Relaxed structures from a DFT study of interstitial Ag at the extrinsic stacking fault on (111) in Ge (Fd-3m)

They can include metastable forms, forms that only their symmetry keeps from distorting, and reference structures, such as a clean host or a free molecule. Many lattices were held, and may come from another functional. Learned potentials proposed many of the starting structures, and made any amorphous part.

A periodic cell with the fault and a point defect at one site (1 Ag and 168 Ge atoms, charge +1), relaxed in r2SCAN:
169
Lattice="12.0491 -6.9566 0 0 13.9131 0 0 0 22.9983" pbc="T T T"
Ge 12.043 -6.95 2.423
Ge 6.027 -3.476 2.423
Ge 10.034 -3.467 2.424
Ge 4.016 0.007 2.42
Ge 8.038 0.007 2.423
Ge 2.005 3.491 2.423
Ge 6.027 3.49 2.423
Ge 10.046 3.489 2.425
Ge -0.001 6.964 2.43
Ge 4.016 6.956 2.424
Ge 8.032 6.964 2.429
Ge 2.004 10.437 2.423
Ge 8.033 -4.631 3.247
Ge 12.045 -4.628 3.229
Ge 2.006 -1.153 3.224
Ge 6.027 -1.153 3.224
Ge 10.042 -1.151 3.247
Ge 4.016 2.329 3.223
Ge 8.037 2.329 3.23
Ge 2.007 5.805 3.247
Ge 6.026 5.805 3.246
Ge 10.04 5.806 3.247
Ge 0 9.282 3.247
Ge 4.016 9.278 3.229
Ge 8.026 -4.629 5.704
Ge 11.987 -4.596 5.685
Ge 6.044 -1.165 5.68
Ge 10.037 -1.149 5.705
Ge 4.015 2.351 5.679
Ge 8.091 2.36 5.686
Ge 2.006 5.799 5.704
Ge 6.025 5.8 5.704
Ge 10.043 5.808 5.704
Ge 4.015 9.213 5.685
Ge 0.004 9.284 5.705
Ge 1.987 12.749 5.68
Ge 8.04 -2.316 6.538
Ge 12.044 -2.296 6.539
Ge 1.947 1.204 6.492
Ge 6.084 1.201 6.493
Ge 10.057 1.164 6.539
Ge 12.042 4.642 6.538
Ge 4.017 4.654 6.538
Ge 8.038 4.661 6.538
Ge 1.996 8.111 6.538
Ge 6.035 8.111 6.538
Ge 10.024 8.12 6.539
Ge 4.017 11.531 6.493
Ag 4.011 0.007 7.784
Ge 8.04 -2.316 9.018
Ge 12.044 -2.296 9.018
Ge 10.057 1.163 9.018
Ge 12.042 4.641 9.018
Ge 4.017 4.654 9.017
Ge 8.038 4.661 9.018
Ge 1.996 8.11 9.018
Ge 6.035 8.111 9.017
Ge 10.023 8.119 9.018
Ge 1.945 1.204 9.064
Ge 6.085 1.202 9.064
Ge 4.017 11.53 9.064
Ge 8.026 -4.629 9.851
Ge 11.985 -4.596 9.871
Ge 6.045 -1.166 9.875
Ge 10.037 -1.149 9.851
Ge 4.015 2.35 9.875
Ge 8.092 2.36 9.871
Ge 2.006 5.798 9.851
Ge 6.025 5.799 9.851
Ge 10.044 5.807 9.851
Ge 4.014 9.211 9.871
Ge 0.004 9.284 9.851
Ge 1.986 12.748 9.875
Ge 8.033 -4.631 12.304
Ge 12.045 -4.627 12.322
Ge 2.007 -1.153 12.327
Ge 6.028 -1.153 12.327
Ge 10.043 -1.151 12.304
Ge 4.017 2.329 12.327
Ge 8.038 2.329 12.321
Ge 2.008 5.805 12.304
Ge 6.026 5.805 12.304
Ge 10.041 5.806 12.304
Ge 0.001 9.281 12.304
Ge 4.017 9.277 12.321
Ge 12.044 -6.95 13.131
Ge 6.027 -3.476 13.131
Ge 10.034 -3.467 13.131
Ge 4.016 0.007 13.133
Ge 8.039 0.007 13.132
Ge 2.006 3.49 13.131
Ge 6.027 3.49 13.131
Ge 10.047 3.489 13.13
Ge 0 6.964 13.125
Ge 4.016 6.956 13.13
Ge 8.033 6.964 13.125
Ge 2.005 10.437 13.131
Ge 12.047 -6.949 15.609
Ge 6.024 -3.474 15.609
Ge 10.038 -3.47 15.609
Ge 4.016 0.007 15.611
Ge 8.034 0.008 15.61
Ge 2.006 3.486 15.609
Ge 6.026 3.485 15.609
Ge 10.043 3.486 15.608
Ge 0 6.963 15.604
Ge 4.016 6.96 15.608
Ge 8.032 6.963 15.604
Ge 2.008 10.439 15.609
Ge 8.033 -4.632 16.425
Ge 12.047 -4.629 16.426
Ge 2.007 -1.153 16.424
Ge 6.026 -1.153 16.424
Ge 10.042 -1.151 16.426
Ge 4.017 2.327 16.425
Ge 8.035 2.327 16.426
Ge 2.007 5.804 16.426
Ge 6.026 5.805 16.425
Ge 10.04 5.805 16.425
Ge 0.001 9.281 16.425
Ge 4.017 9.28 16.425
Ge 8.031 -4.632 18.881
Ge 12.047 -4.631 18.882
Ge 2.007 -1.154 18.881
Ge 6.024 -1.154 18.88
Ge 10.041 -1.153 18.882
Ge 4.016 2.325 18.881
Ge 8.033 2.326 18.882
Ge 2.007 5.803 18.882
Ge 6.024 5.803 18.881
Ge 10.04 5.804 18.881
Ge 0 9.281 18.881
Ge 4.016 9.28 18.881
Ge 10.04 -5.79 19.695
Ge 4.016 -2.313 19.693
Ge 8.032 -2.312 19.693
Ge 2.007 1.166 19.694
Ge 6.025 1.166 19.694
Ge 10.042 1.166 19.696
Ge -0.001 4.645 19.695
Ge 4.016 4.644 19.693
Ge 8.033 4.645 19.695
Ge 2.008 8.122 19.695
Ge 6.024 8.121 19.695
Ge 0 11.601 19.693
Ge 4.016 4.643 22.15
Ge 0 11.601 22.15
Ge 10.038 -5.789 22.152
Ge 4.016 -2.314 22.15
Ge 8.031 -2.312 22.15
Ge 12.047 -2.311 22.152
Ge 2.006 1.166 22.151
Ge 6.025 1.166 22.151
Ge 10.042 1.167 22.152
Ge 8.034 4.646 22.152
Ge 2.007 8.12 22.152
Ge 6.024 8.12 22.152
Ge 12.047 -6.949 22.964
Ge 6.024 -3.474 22.964
Ge 10.038 -3.47 22.965
Ge 4.016 0.007 22.961
Ge 8.035 0.008 22.964
Ge 2.006 3.486 22.964
Ge 6.026 3.486 22.964
Ge 10.043 3.486 22.966
Ge 0 6.964 22.97
Ge 4.016 6.961 22.965
Ge 8.033 6.964 22.97
Ge 2.008 10.44 22.964

A periodic cell with the fault and a point defect at one site (1 Ag and 168 Ge atoms, charge +1), relaxed in r2SCAN:
169
Lattice="12.0491 -6.9566 0 0 13.9131 0 0 0 22.9983" pbc="T T T"
Ge 6.018 -3.474 2.414
Ge 10.038 -3.472 2.414
Ge 0 0.001 2.41
Ge 4.022 0 2.414
Ge 8.032 0.001 2.42
Ge 2.011 3.484 2.413
Ge 6.031 3.483 2.414
Ge 10.038 3.474 2.413
Ge 0 6.95 2.414
Ge 4.016 6.957 2.419
Ge 8.027 6.957 2.413
Ge 2.011 10.43 2.413
Ge 8.028 -4.634 3.22
Ge 2.011 -1.16 3.213
Ge 6.026 -1.158 3.237
Ge 10.04 -1.157 3.238
Ge 0 2.323 3.213
Ge 4.021 2.322 3.22
Ge 8.033 2.319 3.237
Ge 2.01 5.799 3.237
Ge 6.023 5.799 3.237
Ge 10.039 5.797 3.213
Ge 0 9.271 3.22
Ge 4.017 9.274 3.237
Ge 7.971 -4.602 5.675
Ge 2.029 -1.171 5.669
Ge 6.021 -1.155 5.695
Ge 10.039 -1.164 5.695
Ge -0.001 2.345 5.67
Ge 8.038 2.321 5.694
Ge 4.078 2.354 5.675
Ge 2.009 5.792 5.695
Ge 6.027 5.802 5.694
Ge 10.019 5.786 5.67
Ge -0.001 9.205 5.675
Ge 4.01 9.278 5.695
Ge 9.98 -5.76 6.482
Ge 4.024 -2.322 6.528
Ge 8.028 -2.302 6.53
Ge 10.03 1.148 6.53
Ge 2.07 1.197 6.482
Ge 6.043 1.157 6.529
Ge 0 4.648 6.529
Ge 8.025 4.635 6.528
Ge 4.022 4.654 6.529
Ge 2.02 8.104 6.529
Ge 6.007 8.114 6.529
Ge 0 11.523 6.483
Ag 0.003 0.001 7.762
Ge 4.024 -2.322 9.007
Ge 8.027 -2.303 9.009
Ge 10.029 1.147 9.009
Ge 6.041 1.157 9.008
Ge 0 4.647 9.008
Ge 8.025 4.635 9.007
Ge 4.021 4.654 9.008
Ge 2.019 8.104 9.008
Ge 6.008 8.113 9.008
Ge 9.98 -5.761 9.052
Ge 2.069 1.195 9.053
Ge 0 11.523 9.053
Ge 6.02 -1.155 9.841
Ge 10.039 -1.165 9.842
Ge 8.037 2.321 9.841
Ge 2.008 5.792 9.841
Ge 6.027 5.801 9.841
Ge 4.01 9.277 9.841
Ge 7.971 -4.603 9.86
Ge 2.028 -1.172 9.864
Ge 12.048 2.248 9.861
Ge -0.001 2.343 9.865
Ge 4.076 2.354 9.861
Ge 10.02 5.785 9.864
Ge 8.029 -4.634 12.311
Ge 2.011 -1.16 12.316
Ge 6.026 -1.158 12.294
Ge 10.04 -1.158 12.295
Ge 0 2.322 12.316
Ge 4.021 2.322 12.311
Ge 8.033 2.318 12.294
Ge 2.009 5.798 12.294
Ge 6.024 5.798 12.294
Ge 10.039 5.796 12.316
Ge 0 9.271 12.311
Ge 4.017 9.275 12.294
Ge 6.018 -3.474 13.12
Ge 10.038 -3.473 13.122
Ge -0.001 0 13.122
Ge 4.021 0 13.121
Ge 8.032 0 13.115
Ge 2.01 3.483 13.121
Ge 6.03 3.482 13.12
Ge 10.037 3.474 13.121
Ge -0.001 6.949 13.121
Ge 4.016 6.957 13.115
Ge 8.027 6.957 13.121
Ge 2.011 10.43 13.12
Ge 12.048 -6.956 15.6
Ge 6.021 -3.477 15.599
Ge 10.038 -3.477 15.6
Ge 4.017 0.001 15.599
Ge 8.032 0 15.594
Ge 2.009 3.48 15.6
Ge 6.026 3.479 15.598
Ge 10.04 3.476 15.599
Ge -0.001 6.954 15.599
Ge 4.015 6.956 15.594
Ge 8.03 6.958 15.599
Ge 2.007 10.433 15.598
Ge 8.031 -4.636 16.416
Ge 2.009 -1.16 16.414
Ge 6.025 -1.158 16.415
Ge 10.039 -1.159 16.416
Ge 0 2.321 16.415
Ge 4.018 2.32 16.416
Ge 8.033 2.318 16.415
Ge 2.009 5.798 16.416
Ge 6.023 5.798 16.415
Ge 10.04 5.797 16.414
Ge 0 9.274 16.415
Ge 4.016 9.274 16.415
Ge 8.03 -4.637 18.872
Ge 2.007 -1.16 18.87
Ge 6.024 -1.159 18.871
Ge 10.039 -1.159 18.872
Ge -0.001 2.319 18.871
Ge 4.016 2.319 18.872
Ge 8.032 2.318 18.871
Ge 12.048 2.318 18.872
Ge 2.007 5.797 18.872
Ge 6.022 5.797 18.871
Ge 10.039 5.797 18.87
Ge 4.015 9.275 18.871
Ge 10.04 -5.796 19.684
Ge 4.016 -2.319 19.683
Ge 8.032 -2.318 19.686
Ge 2.008 1.16 19.684
Ge 6.025 1.159 19.685
Ge 10.04 1.159 19.685
Ge -0.001 4.638 19.684
Ge 4.016 4.638 19.685
Ge 8.032 4.638 19.683
Ge 2.007 8.116 19.685
Ge 6.023 8.116 19.685
Ge -0.001 11.594 19.683
Ge 10.039 -5.796 22.141
Ge 4.014 -2.318 22.14
Ge 8.03 -2.317 22.143
Ge 2.009 1.16 22.141
Ge 6.026 1.16 22.142
Ge 10.039 1.158 22.142
Ge -0.001 4.637 22.141
Ge 4.017 4.639 22.142
Ge 8.033 4.639 22.14
Ge 2.007 8.114 22.142
Ge 6.021 8.117 22.142
Ge -0.001 11.593 22.141
Ge 6.022 -3.477 22.956
Ge 10.039 -3.477 22.955
Ge 0 0.001 22.951
Ge 4.019 0.001 22.955
Ge 8.032 0.001 22.96
Ge 2.01 3.48 22.955
Ge 6.026 3.48 22.955
Ge 10.04 3.477 22.954
Ge -0.001 6.955 22.956
Ge 4.015 6.957 22.96
Ge 8.03 6.958 22.954
Ge 2.008 10.433 22.955

A periodic cell with the fault and a point defect at one site (1 Ag and 168 Ge atoms, charge +1), relaxed in r2SCAN:
169
Lattice="12.0491 -6.9566 0 0 13.9131 0 0 0 22.9983" pbc="T T T"
Ge 6.029 -3.474 2.434
Ge 10.044 -3.473 2.434
Ge 0.004 0.004 2.438
Ge 4.022 0.005 2.434
Ge 8.037 0.004 2.427
Ge 2.014 3.483 2.434
Ge 6.029 3.482 2.434
Ge 10.046 3.481 2.433
Ge 0.005 6.96 2.433
Ge 4.021 6.96 2.427
Ge 8.036 6.961 2.434
Ge 2.013 10.437 2.433
Ge 8.036 -4.632 3.247
Ge 2.016 -1.157 3.246
Ge 6.033 -1.154 3.244
Ge 10.044 -1.153 3.244
Ge 0.005 2.326 3.246
Ge 4.023 2.324 3.247
Ge 8.038 2.32 3.244
Ge 2.015 5.804 3.244
Ge 6.027 5.802 3.244
Ge 10.043 5.8 3.246
Ge 0.005 9.278 3.247
Ge 4.022 9.276 3.244
Ge 8.032 -4.632 5.703
Ge 2.014 -1.157 5.703
Ge 6.036 -1.154 5.7
Ge 10.038 -1.15 5.7
Ge 0.003 2.325 5.703
Ge 4.025 2.325 5.703
Ge 8.034 2.314 5.7
Ge 2.018 5.806 5.699
Ge 6.02 5.802 5.7
Ge 10.042 5.799 5.703
Ge 0.004 9.274 5.702
Ge 4.022 9.27 5.7
Ge 10.043 -5.792 6.51
Ge 4.031 -2.321 6.501
Ge 8.039 -2.316 6.529
Ge 2.014 1.164 6.509
Ge 6.028 1.161 6.529
Ge 10.045 1.166 6.529
Ge 4.018 4.641 6.529
Ge 8.028 4.636 6.502
Ge 0.004 4.653 6.502
Ge 2.013 8.122 6.529
Ge 6.03 8.117 6.529
Ge 0.004 11.596 6.509
Ge 10.008 -5.77 8.985
Ge 4.118 -2.37 8.973
Ge 8.044 -2.316 9.009
Ge 2.051 1.185 8.984
Ge 6.027 1.157 9.009
Ge 10.04 1.167 9.008
Ge 4.015 4.642 9.009
Ge 7.946 4.588 8.975
Ge 0.006 4.751 8.974
Ge 2.016 8.125 9.008
Ge 6.03 8.112 9.009
Ge 0.007 11.554 8.985
Ge 2.129 -1.225 9.798
Ge 6.054 -1.15 9.849
Ge 10.028 -1.139 9.849
Ge 8.03 2.298 9.849
Ge 0.003 2.455 9.799
Ge 9.934 5.736 9.8
Ge 2.03 5.818 9.849
Ge 6.005 5.805 9.849
Ge 0.003 9.255 9.85
Ge 4.026 9.254 9.848
Ge 8.016 -4.625 9.85
Ge 4.04 2.332 9.851
Ag 0.015 0.006 10.677
Ge 8.032 -4.631 12.302
Ge 2.055 -1.181 12.334
Ge 6.038 -1.159 12.303
Ge 10.046 -1.148 12.302
Ge 4.028 2.325 12.302
Ge 8.032 2.318 12.302
Ge 0.005 2.37 12.334
Ge 2.015 5.809 12.302
Ge 6.023 5.797 12.302
Ge 10.008 5.779 12.333
Ge 0.005 9.272 12.301
Ge 4.028 9.274 12.302
Ge 6.027 -3.474 13.129
Ge 10.024 -3.461 13.134
Ge 4.044 0.014 13.134
Ge 8.038 0.003 13.128
Ge 2.034 3.495 13.135
Ge 6.032 3.482 13.129
Ge 10.044 3.457 13.134
Ge 0.005 6.957 13.129
Ge 4.021 6.959 13.128
Ge 8.015 6.97 13.134
Ge 2.015 10.412 13.134
Ge 0.004 0.003 13.274
Ge 6.027 -3.474 15.608
Ge 10.037 -3.471 15.613
Ge 4.03 0.008 15.613
Ge 8.038 0.003 15.607
Ge 2.023 3.485 15.613
Ge 6.031 3.482 15.608
Ge 10.047 3.472 15.612
Ge 0.005 6.957 15.608
Ge 4.021 6.959 15.607
Ge 8.03 6.965 15.612
Ge 2.012 10.427 15.612
Ge 0.005 0.003 15.737
Ge 8.034 -4.632 16.435
Ge 2.039 -1.171 16.447
Ge 6.034 -1.157 16.431
Ge 10.046 -1.153 16.431
Ge 4.027 2.324 16.436
Ge 8.036 2.32 16.431
Ge 0.006 2.352 16.447
Ge 2.015 5.804 16.431
Ge 6.027 5.8 16.431
Ge 10.022 5.786 16.447
Ge 0.005 9.273 16.435
Ge 4.024 9.276 16.431
Ge 8.036 -4.634 18.891
Ge 2.02 -1.16 18.902
Ge 6.03 -1.157 18.888
Ge 10.045 -1.156 18.888
Ge 0.005 2.33 18.903
Ge 4.023 2.323 18.891
Ge 8.036 2.321 18.888
Ge 2.013 5.801 18.888
Ge 6.028 5.799 18.888
Ge 10.039 5.796 18.902
Ge 0.004 9.276 18.89
Ge 4.022 9.277 18.888
Ge 10.045 -5.793 19.705
Ge 4.028 -2.32 19.709
Ge 8.039 -2.315 19.703
Ge 2.015 1.164 19.705
Ge 6.03 1.161 19.703
Ge 10.045 1.163 19.703
Ge 0.005 4.649 19.71
Ge 4.021 4.642 19.703
Ge 8.031 4.637 19.709
Ge 2.014 8.12 19.702
Ge 6.029 8.118 19.703
Ge 0.005 11.595 19.704
Ge 10.045 -5.793 22.162
Ge 4.023 -2.316 22.165
Ge 8.038 -2.316 22.159
Ge 2.013 1.163 22.162
Ge 6.029 1.163 22.159
Ge 10.046 1.163 22.159
Ge 0.005 4.644 22.165
Ge 4.021 4.641 22.159
Ge 8.036 4.64 22.164
Ge 2.013 8.12 22.159
Ge 6.03 8.119 22.159
Ge 0.005 11.598 22.162
Ge 6.031 -3.476 22.976
Ge 10.046 -3.473 22.975
Ge 0.005 0.004 22.978
Ge 4.022 0.004 22.975
Ge 8.038 0.004 22.971
Ge 2.014 3.483 22.975
Ge 6.029 3.481 22.976
Ge 10.046 3.481 22.975
Ge 0.005 6.963 22.975
Ge 4.022 6.961 22.971
Ge 8.037 6.96 22.975
Ge 2.014 10.438 22.975
